Relaxed structures: I41/amd Sn(100) on Pnma ZrPtGe(001)

4 cells of Sn(100) on 3 of ZrPtGe(001), with [001] along [100]; the film is strained by +4.8% and +2.2% in the plane and −4.7% along its normal. The learned potential PET-MAD placed the film on the substrate, for up to three pairs of terminations. DFT then relaxed up to 6 Å on each side of the interface, with the rest of the substrate held and the rest of the film rigid, and the same atoms of each slab alone.

The interface (Ge18Pt18Sn32Zr18), relaxed in r2SCAN+rVV10:
86
Lattice="0 6.6766 0 -11.9323 0 0 0 0 34.56" pbc="T T F"
Ge -10.94 1.614 6.884
Ge -6.962 1.614 6.884
Ge -2.985 1.614 6.884
Zr -8.955 3.359 7.536
Zr -4.978 3.359 7.536
Zr -1 3.359 7.536
Zr -8.952 0.261 8.325
Zr -4.975 0.261 8.325
Zr -0.997 0.261 8.325
Ge -10.941 5.024 8.619
Ge -6.964 5.024 8.619
Ge -2.986 5.024 8.619
Pt -10.938 2.379 9.4
Pt -6.96 2.379 9.4
Pt -2.983 2.379 9.4
Pt -8.949 4.326 10.256
Pt -4.972 4.326 10.256
Pt -0.994 4.326 10.256
Ge -8.949 1.68 10.726
Ge -4.972 1.68 10.726
Ge -0.994 1.68 10.726
Zr -10.939 6.441 11.13
Zr -6.962 6.441 11.13
Zr -2.984 6.441 11.13
Zr -10.938 3.157 12.216
Zr -6.96 3.157 12.216
Zr -2.983 3.157 12.216
Ge -8.948 5.06 12.685
Ge -4.988 5.053 12.685
Ge -0.985 5.058 12.671
Pt -8.955 0.936 13.133
Pt -4.98 0.938 13.128
Pt -0.986 0.943 13.129
Pt -2.979 5.706 14.084
Pt -10.941 5.685 14.161
Pt -6.97 5.695 14.166
Ge -10.937 1.59 14.513
Ge -6.973 1.566 14.505
Ge -2.981 1.593 14.487
Zr -8.959 3.5 14.979
Zr -4.994 3.467 14.97
Zr -0.981 3.512 14.954
Zr -0.996 0.218 16.143
Zr -8.989 0.216 16.186
Zr -4.938 0.25 16.203
Ge -3.087 4.928 16.447
Ge -10.932 4.968 16.621
Ge -6.896 4.953 16.569
Pt -7.037 2.289 16.847
Pt -2.859 2.252 16.846
Pt -11.001 2.318 16.875
Pt -8.882 4.164 17.791
Pt -1.12 4.387 17.759
Pt -4.981 3.944 17.86
Sn -6.778 0.403 18.818
Sn -0.943 2.047 18.972
Sn -4.052 1.639 19.153
Sn -9.712 2.088 19.214
Sn -3.332 5.276 19.409
Sn -6.87 3.546 19.675
Sn -9.357 5.88 19.711
Sn -0.347 5.956 19.703
Sn -6.711 1.471 22.149
Sn -0.734 2.027 22.067
Sn -3.722 1.783 22.16
Sn -9.676 1.958 22.228
Sn -6.624 5.072 22.325
Sn -3.661 4.926 22.36
Sn -0.685 5.126 22.449
Sn -9.612 4.991 22.451
Sn -6.638 0.138 25.041
Sn -0.672 0.138 25.041
Sn -9.626 3.26 25.037
Sn -3.659 3.26 25.037
Sn -6.638 3.476 25.041
Sn -0.672 3.476 25.041
Sn -9.626 6.598 25.037
Sn -3.659 6.598 25.037
Sn -9.632 1.648 27.655
Sn -3.666 1.648 27.655
Sn -6.648 1.745 27.663
Sn -0.682 1.745 27.663
Sn -9.632 4.986 27.655
Sn -3.666 4.986 27.655
Sn -6.648 5.083 27.663
Sn -0.682 5.083 27.663

The strained slab of I41/amd Sn(100) alone (Sn32), relaxed in r2SCAN+rVV10:
32
Lattice="0 6.6766 0 -11.9323 0 0 0 0 21.6" pbc="T T F"
Sn -9.673 0.074 6.833
Sn -3.707 0.074 6.832
Sn -6.689 3.451 6.846
Sn -0.723 3.451 6.847
Sn -6.69 6.482 6.848
Sn -0.724 6.482 6.848
Sn -9.673 3.105 6.861
Sn -3.706 3.105 6.861
Sn -6.687 1.622 9.369
Sn -0.721 1.622 9.369
Sn -9.67 4.941 9.367
Sn -3.704 4.941 9.367
Sn -9.669 1.571 9.523
Sn -3.703 1.571 9.523
Sn -6.688 4.964 9.524
Sn -0.722 4.964 9.524
Sn -6.674 0.046 12.228
Sn -0.708 0.046 12.228
Sn -9.662 3.168 12.224
Sn -3.696 3.168 12.224
Sn -6.674 3.385 12.228
Sn -0.708 3.385 12.228
Sn -9.662 6.506 12.224
Sn -3.696 6.506 12.224
Sn -9.668 1.556 14.842
Sn -3.702 1.556 14.842
Sn -6.684 1.653 14.85
Sn -0.718 1.653 14.85
Sn -9.668 4.894 14.842
Sn -3.702 4.894 14.842
Sn -6.684 4.991 14.85
Sn -0.718 4.991 14.85

The interface (Ge18Pt18Sn32Zr18), relaxed in r2SCAN+rVV10:
86
Lattice="0 6.6766 0 -11.9323 0 0 0 0 33.6" pbc="T T F"
Ge -10.943 1.685 6.583
Ge -6.966 1.685 6.583
Ge -2.988 1.685 6.583
Pt -10.938 5.768 6.58
Pt -6.961 5.768 6.58
Pt -2.983 5.768 6.58
Zr -8.954 3.506 7.243
Zr -4.977 3.506 7.243
Zr -0.999 3.506 7.243
Zr -8.954 0.283 8.137
Zr -4.976 0.283 8.137
Zr -0.999 0.283 8.137
Ge -10.94 4.923 8.838
Ge -6.963 4.923 8.838
Ge -2.985 4.923 8.838
Pt -10.938 2.354 9.167
Pt -6.961 2.354 9.167
Pt -2.983 2.354 9.167
Pt -8.949 4.282 10.173
Pt -4.971 4.282 10.173
Pt -0.994 4.282 10.173
Ge -8.95 1.703 10.593
Ge -4.972 1.703 10.593
Ge -0.995 1.703 10.593
Zr -10.939 6.505 11.075
Zr -6.962 6.505 11.075
Zr -2.984 6.505 11.075
Zr -6.955 3.137 12.142
Zr -2.987 3.136 12.144
Zr -10.939 3.156 12.102
Ge -8.938 5.038 12.582
Ge -4.973 5.035 12.594
Ge -1.009 5.042 12.578
Pt -8.928 0.975 13.024
Pt -4.971 0.963 13.039
Pt -1.018 0.976 13.025
Pt -10.941 5.692 13.971
Pt -6.956 5.721 14.004
Pt -2.991 5.723 14.002
Ge -10.94 1.602 14.37
Ge -6.94 1.603 14.481
Ge -3.004 1.6 14.485
Zr -8.963 3.514 14.923
Zr -0.989 3.525 14.915
Zr -4.966 3.548 14.963
Zr -8.992 0.109 15.893
Zr -0.959 0.099 15.895
Zr -4.979 0.142 16.087
Ge -10.939 4.807 16.406
Ge -6.992 4.87 16.413
Ge -2.959 4.875 16.415
Pt -10.968 2.268 16.779
Pt -7.068 2.321 16.877
Pt -2.82 2.315 16.881
Sn -10.921 0.069 18.411
Sn -4.944 2.539 18.543
Sn -7.614 0.205 18.57
Sn -2.292 0.206 18.594
Sn -4.952 5.599 19.008
Sn -8.021 3.443 19.176
Sn -1.823 3.434 19.154
Sn -10.881 3.214 19.281
Sn -10.916 5.483 21.265
Sn -7.874 1.416 21.506
Sn -2.004 1.422 21.505
Sn -4.941 1.924 21.493
Sn -10.903 1.742 21.835
Sn -7.942 5.039 21.801
Sn -4.947 4.992 21.825
Sn -1.954 5.033 21.795
Sn -7.92 0.124 24.436
Sn -1.954 0.124 24.436
Sn -10.908 3.246 24.431
Sn -4.941 3.246 24.431
Sn -7.92 3.463 24.436
Sn -1.954 3.463 24.436
Sn -10.908 6.584 24.431
Sn -4.941 6.584 24.431
Sn -10.914 1.634 27.05
Sn -4.947 1.634 27.05
Sn -10.914 4.972 27.05
Sn -4.947 4.972 27.05
Sn -7.93 1.731 27.057
Sn -1.964 1.731 27.057
Sn -7.93 5.069 27.057
Sn -1.964 5.069 27.057

The interface (Ge18Pt18Sn32Zr18), relaxed in r2SCAN+rVV10:
86
Lattice="0 6.6766 0 -11.9323 0 0 0 0 34.56" pbc="T T F"
Pt -8.949 0.665 6.905
Pt -4.971 0.665 6.905
Pt -0.994 0.665 6.905
Ge -10.938 1.848 7.511
Ge -6.961 1.848 7.511
Ge -2.983 1.848 7.511
Pt -10.937 5.584 7.708
Pt -6.96 5.584 7.708
Pt -2.982 5.584 7.708
Zr -8.948 3.595 8.292
Zr -4.971 3.595 8.292
Zr -0.993 3.595 8.292
Zr -8.951 0.109 9.444
Zr -4.974 0.109 9.444
Zr -0.996 0.109 9.444
Ge -10.938 4.817 10.015
Ge -6.96 4.817 10.015
Ge -2.983 4.817 10.015
Pt -10.934 2.219 10.15
Pt -6.957 2.219 10.15
Pt -2.979 2.219 10.15
Pt -8.947 4.268 11.347
Pt -4.97 4.268 11.347
Pt -0.992 4.268 11.347
Ge -8.948 1.726 11.734
Ge -4.97 1.726 11.734
Ge -0.993 1.726 11.734
Zr -10.937 6.498 12.227
Zr -6.954 6.49 12.231
Zr -2.993 6.492 12.231
Zr -10.938 3.102 13.272
Zr -6.96 3.077 13.312
Zr -2.988 3.083 13.297
Ge -8.95 4.999 13.732
Ge -0.993 4.998 13.721
Ge -4.977 4.987 13.768
Pt -8.924 0.958 14.17
Pt -4.988 0.958 14.166
Pt -1.015 0.959 14.172
Pt -10.944 5.709 15.06
Pt -6.974 5.693 15.085
Pt -2.97 5.691 15.069
Ge -10.939 1.58 15.645
Ge -2.999 1.575 15.718
Ge -6.962 1.58 15.765
Zr -1.007 3.491 16.038
Zr -8.939 3.495 16.066
Zr -4.984 3.481 16.148
Zr -4.961 0.071 16.997
Zr -9.005 0.14 17.091
Zr -0.976 0.13 17.109
Ge -10.952 4.8 17.393
Ge -2.951 4.833 17.445
Ge -7.007 4.88 17.498
Sn -11.064 2.316 18.601
Sn -2.273 2.47 18.902
Sn -8.069 2.537 19.022
Sn -5.172 2.293 19.256
Sn -11.143 6.045 19.801
Sn -2.271 6.191 19.813
Sn -5.227 5.983 19.947
Sn -8.132 6.234 19.912
Sn -8.211 3.936 21.843
Sn -2.167 3.911 21.817
Sn -11.145 1.207 22.211
Sn -5.181 1.165 22.251
Sn -11.166 4.225 22.254
Sn -5.176 4.214 22.295
Sn -2.198 0.973 22.414
Sn -8.172 0.993 22.454
Sn -11.148 2.54 24.998
Sn -5.182 2.54 24.998
Sn -8.161 2.757 25.002
Sn -2.194 2.757 25.002
Sn -11.148 5.878 24.998
Sn -5.182 5.878 24.998
Sn -8.161 6.095 25.002
Sn -2.194 6.095 25.002
Sn -11.154 0.928 27.616
Sn -5.188 0.928 27.616
Sn -8.171 1.025 27.624
Sn -2.205 1.025 27.624
Sn -11.154 4.266 27.616
Sn -5.188 4.266 27.616
Sn -8.171 4.363 27.624
Sn -2.205 4.363 27.624
